Relaxed point defects in Hf3GaC2 (P63/mmc)

Each is one defect in a periodic cell, named by the atoms that it adds and removes. Nearby atoms may have rearranged, and its site needn't be the most stable one. Unless it was free, the lattice is the bulk crystal's, which may come from another functional.

Tc in place of one Hf atom (C36Ga18Hf53Tc), relaxed in r2SCAN:
108
Lattice="-9.8738 0 0 4.9369 -8.551 0 0 0 19.1883" pbc="T T T"
Hf -4.937 -8.542 0.03
Hf -1.668 -8.538 0.032
Hf 1.668 -8.538 0.032
Hf -6.575 -5.705 0.03
Hf -3.299 -5.705 0.03
Hf 0 -5.69 0.028
Hf -4.937 -2.876 0.032
Hf -1.637 -2.855 0.028
Hf 1.637 -2.855 0.028
C -3.298 -7.597 1.38
C 0 -7.594 1.412
C 3.298 -7.597 1.38
C -4.937 -4.758 1.38
C -1.654 -4.755 1.408
C 1.654 -4.755 1.408
C -6.589 -1.904 1.412
C -3.285 -1.904 1.412
C 0 -1.891 1.408
Tc -4.937 -6.651 2.411
Hf -1.665 -6.649 2.588
Hf 1.665 -6.649 2.588
Hf -6.575 -3.819 2.588
Hf -3.299 -3.819 2.588
Hf 0 -3.8 2.591
Hf -4.937 -0.95 2.566
Hf -8.24 -0.934 2.588
Hf -1.634 -0.934 2.588
Ga -4.937 -8.357 4.722
Ga -6.414 -5.798 4.722
Ga -3.46 -5.798 4.722
Ga 0 -5.732 4.79
Ga -8.201 -2.835 4.79
Ga -4.937 -2.824 4.801
Ga -1.673 -2.835 4.79
Ga -6.56 -0.013 4.801
Ga -3.314 -0.013 4.801
Hf -1.652 -6.657 7.008
Hf 1.652 -6.657 7.008
Hf -6.574 -3.803 7.008
Hf -3.3 -3.803 7.008
Hf 0 -3.8 7.014
Hf -4.937 -0.95 7.03
Hf -8.226 -0.942 7.008
Hf -1.648 -0.942 7.008
Hf -4.937 -6.651 7.074
C -3.285 -7.605 8.207
C 0 -7.596 8.191
C 3.285 -7.605 8.207
C -1.647 -4.751 8.179
C 1.647 -4.751 8.179
C -4.937 -4.743 8.207
C -6.587 -1.903 8.191
C -3.287 -1.903 8.191
C 0 -1.899 8.179
Hf -3.287 -5.698 9.587
Hf 0 -5.701 9.575
Hf 3.287 -5.698 9.587
Hf -1.646 -2.85 9.575
Hf 1.646 -2.85 9.575
Hf -4.937 -2.849 9.582
Hf -6.582 0 9.582
Hf -3.292 0 9.582
Hf 0 -0.005 9.587
C -4.937 -6.651 10.977
C -1.645 -6.65 10.97
C 1.645 -6.65 10.97
C -6.583 -3.8 10.97
C -3.291 -3.8 10.97
C 0 -3.8 10.966
C -8.228 -0.95 10.97
C -4.937 -0.95 10.972
C -1.645 -0.95 10.97
Hf -3.289 -7.602 12.148
Hf 0 -7.6 12.144
Hf 3.289 -7.602 12.148
Hf -4.937 -4.748 12.148
Hf -1.643 -4.749 12.143
Hf 1.643 -4.749 12.143
Hf -6.583 -1.901 12.144
Hf -3.291 -1.901 12.144
Hf 0 -1.903 12.143
Ga -3.291 -5.7 14.395
Ga 0 -5.705 14.396
Ga 3.291 -5.7 14.395
Ga -8.224 -2.848 14.396
Ga -4.937 -2.837 14.396
Ga -1.65 -2.848 14.396
Ga -6.571 -0.007 14.396
Ga -3.303 -0.007 14.396
Ga 0 -0.001 14.395
Hf -3.295 -7.599 16.642
Hf 3.295 -7.599 16.642
Hf -4.937 -4.755 16.642
Hf -1.649 -4.753 16.648
Hf 1.649 -4.753 16.648
Hf 0 -1.896 16.648
Hf 0 -7.6 16.654
Hf -6.583 -1.901 16.654
Hf -3.29 -1.901 16.654
C -4.937 -6.651 17.808
C -1.644 -6.65 17.816
C 1.644 -6.65 17.816
C -6.584 -3.799 17.816
C -3.289 -3.799 17.816
C 0 -3.8 17.823
C -8.228 -0.952 17.816
C -4.937 -0.95 17.833
C -1.646 -0.952 17.816

Tc in place of one Ga atom (C36Ga17Hf54Tc, net moment 0.5 μB), relaxed in r2SCAN:
108
Lattice="-9.8738 0 0 4.9369 -8.551 0 0 0 19.1883" pbc="T T T"
Hf -6.579 -5.699 0.006
Hf -3.295 -5.699 0.006
Hf -4.937 -2.85 0.022
Hf -8.225 -2.848 0.006
Hf -1.649 -2.848 0.006
Hf -6.583 -0.004 0.006
Hf -3.291 -0.004 0.006
C -3.291 -7.601 1.363
C 0 -7.603 1.39
C 3.291 -7.601 1.363
C -4.937 -4.749 1.407
C -1.648 -4.749 1.39
C 1.648 -4.749 1.39
C -6.581 -1.901 1.407
C -3.293 -1.901 1.407
C 0 -1.901 1.363
Hf -1.65 -6.654 2.55
Hf 1.65 -6.654 2.55
Hf 0 -3.795 2.55
Hf -4.937 -6.683 2.575
Hf -6.594 -3.807 2.591
Hf -3.28 -3.807 2.591
Hf -8.256 -0.934 2.575
Hf -4.937 -0.937 2.591
Hf -1.618 -0.934 2.575
Ga -1.78 -8.492 4.797
Ga 1.78 -8.492 4.797
Ga -3.307 -5.846 4.797
Ga 3.307 -5.846 4.797
Ga 0 -5.701 4.797
Ga -4.937 -2.85 4.797
Ga -1.528 -2.764 4.797
Ga 1.528 -2.764 4.797
Tc 0 0 4.797
Hf -4.937 -6.683 7.019
Hf -1.65 -6.654 7.044
Hf 1.65 -6.654 7.044
Hf -6.594 -3.807 7.003
Hf -3.28 -3.807 7.003
Hf 0 -3.795 7.044
Hf -8.256 -0.934 7.019
Hf -4.937 -0.937 7.003
Hf -1.618 -0.934 7.019
C -3.291 -7.601 8.231
C 0 -7.603 8.204
C 3.291 -7.601 8.231
C -4.937 -4.749 8.187
C -1.648 -4.749 8.204
C 1.648 -4.749 8.204
C -6.581 -1.901 8.187
C -3.293 -1.901 8.187
C 0 -1.901 8.231
Hf -6.579 -5.699 9.588
Hf -3.295 -5.699 9.588
Hf 0 -5.701 9.597
Hf -4.937 -2.85 9.572
Hf -8.225 -2.848 9.588
Hf -1.649 -2.848 9.588
Hf -6.583 -0.004 9.588
Hf -3.291 -0.004 9.588
Hf 0 0 9.606
C -1.645 -6.651 10.978
C 1.645 -6.651 10.978
C -4.937 -6.65 10.981
C -6.581 -3.8 10.973
C -3.293 -3.8 10.973
C 0 -3.801 10.978
C -8.227 -0.951 10.981
C -4.937 -0.952 10.973
C -1.646 -0.951 10.981
Hf 0 -7.603 12.148
Hf -4.937 -4.748 12.148
Hf -1.647 -4.75 12.148
Hf 1.647 -4.75 12.148
Hf -6.58 -1.902 12.148
Hf -3.294 -1.902 12.148
Hf -3.291 -7.601 12.155
Hf 3.291 -7.601 12.155
Hf 0 -1.901 12.155
Ga -6.578 -5.691 14.391
Ga -3.295 -5.691 14.391
Ga 0 -5.701 14.391
Ga -8.218 -2.851 14.391
Ga -4.937 -2.85 14.391
Ga -1.656 -2.851 14.391
Ga -6.576 -0.008 14.391
Ga -3.297 -0.008 14.391
Ga 0 0 14.391
Hf -3.291 -7.601 16.628
Hf 0 -7.603 16.634
Hf 3.291 -7.601 16.628
Hf -4.937 -4.748 16.635
Hf -1.647 -4.75 16.634
Hf 1.647 -4.75 16.634
Hf -6.58 -1.902 16.635
Hf -3.294 -1.902 16.635
Hf 0 -1.901 16.628
C -1.645 -6.651 17.804
C 1.645 -6.651 17.804
C -4.937 -6.65 17.802
C -6.581 -3.8 17.81
C -3.293 -3.8 17.81
C 0 -3.801 17.804
C -8.227 -0.951 17.802
C -4.937 -0.952 17.81
C -1.646 -0.951 17.802
Hf 0 -5.701 19.186
Hf 0 0 19.176

Tc in place of one C atom (C35Ga18Hf54Tc), relaxed in r2SCAN:
108
Lattice="-9.8738 0 0 4.9369 -8.551 0 0 0 19.1883" pbc="T T T"
Hf -3.283 -5.71 0.003
Hf 3.287 -5.71 0.003
Hf -8.226 -2.845 0.006
Hf -4.935 -2.829 0.01
Hf -1.644 -2.845 0.006
C -3.288 -7.601 1.38
C 0.002 -7.596 1.373
C 3.292 -7.601 1.38
C -4.935 -4.748 1.384
C -1.642 -4.749 1.383
C 1.646 -4.749 1.383
C -6.58 -1.896 1.383
C -3.289 -1.896 1.383
C 0.002 -1.897 1.388
Hf -4.935 -6.65 2.548
Hf -1.642 -6.651 2.548
Hf 1.646 -6.651 2.548
Hf -4.935 -0.94 2.544
Hf -6.58 -3.799 2.554
Hf -3.289 -3.799 2.554
Hf 0.002 -3.801 2.551
Hf -8.224 -0.945 2.55
Hf -1.645 -0.945 2.55
Ga -4.935 -8.54 4.769
Ga -1.624 -8.534 4.766
Ga 1.629 -8.534 4.766
Ga -6.577 -5.708 4.772
Ga -3.292 -5.708 4.772
Ga 0.002 -5.716 4.772
Ga -8.222 -2.851 4.772
Ga -1.647 -2.851 4.772
Ga -4.935 -2.842 4.768
Hf -4.935 -6.654 7.003
Hf -1.64 -6.655 6.993
Hf 1.645 -6.655 6.993
Hf -6.575 -3.793 6.979
Hf -3.294 -3.793 6.979
Hf 0.002 -3.81 7.006
Hf -8.212 -0.952 6.977
Hf -1.657 -0.952 6.977
Hf -4.935 -0.94 6.995
C -3.295 -7.601 8.169
C 0.002 -7.592 8.176
C 3.3 -7.601 8.169
C -1.653 -4.755 8.166
C 1.658 -4.755 8.166
C -4.935 -4.75 8.162
C -6.581 -1.892 8.153
C -3.288 -1.892 8.153
C 0.002 -1.895 8.163
Hf -3.266 -5.678 9.522
Hf 3.271 -5.678 9.522
Hf -8.21 -2.86 9.55
Hf -1.659 -2.86 9.55
Hf -4.935 -2.824 9.515
Hf 0.002 -0.087 9.507
Hf -1.646 -8.535 9.561
Hf 1.65 -8.535 9.561
Hf 0.002 -5.706 9.567
C -1.67 -6.636 10.92
C 1.674 -6.636 10.92
C -6.584 -3.789 10.883
C -3.285 -3.789 10.883
C 0.002 -3.814 10.93
C -8.231 -0.951 10.915
C -1.638 -0.951 10.915
C -4.935 -0.913 10.927
Tc -4.934 -4.545 11.878
Hf -3.273 -7.612 12.139
Hf 3.278 -7.612 12.139
Hf -1.693 -4.741 12.102
Hf 1.698 -4.741 12.102
Hf -6.563 -1.908 12.08
Hf -3.306 -1.908 12.08
Hf 0.002 -1.926 12.081
Hf 0.002 -7.562 12.159
Hf -4.935 -5.854 14.068
Ga -4.935 -3.101 14.271
Ga -2.199 -6.329 14.402
Ga 2.204 -6.329 14.402
Ga 0.002 -5.065 14.354
Ga -8.194 -2.629 14.363
Ga -1.675 -2.629 14.363
Ga -6.414 -0.254 14.354
Ga -3.456 -0.254 14.354
Ga 0.002 -0.188 14.377
Hf -3.293 -7.609 16.62
Hf 0.002 -7.558 16.556
Hf 3.298 -7.609 16.62
Hf -1.652 -4.735 16.647
Hf 1.656 -4.735 16.647
Hf -6.576 -1.902 16.635
Hf -3.293 -1.902 16.635
Hf 0.002 -1.917 16.643
Hf -4.935 -4.72 16.712
C -4.935 -6.667 17.82
C -1.646 -6.647 17.816
C 1.65 -6.647 17.816
C -6.58 -3.792 17.823
C -3.29 -3.792 17.823
C 0.002 -3.799 17.821
C -8.22 -0.958 17.809
C -1.649 -0.958 17.809
C -4.935 -0.925 17.787
Hf -1.638 -8.541 19.166
Hf 1.643 -8.541 19.166
Hf 0.002 -5.705 19.176
Hf 0.002 -0.004 19.181
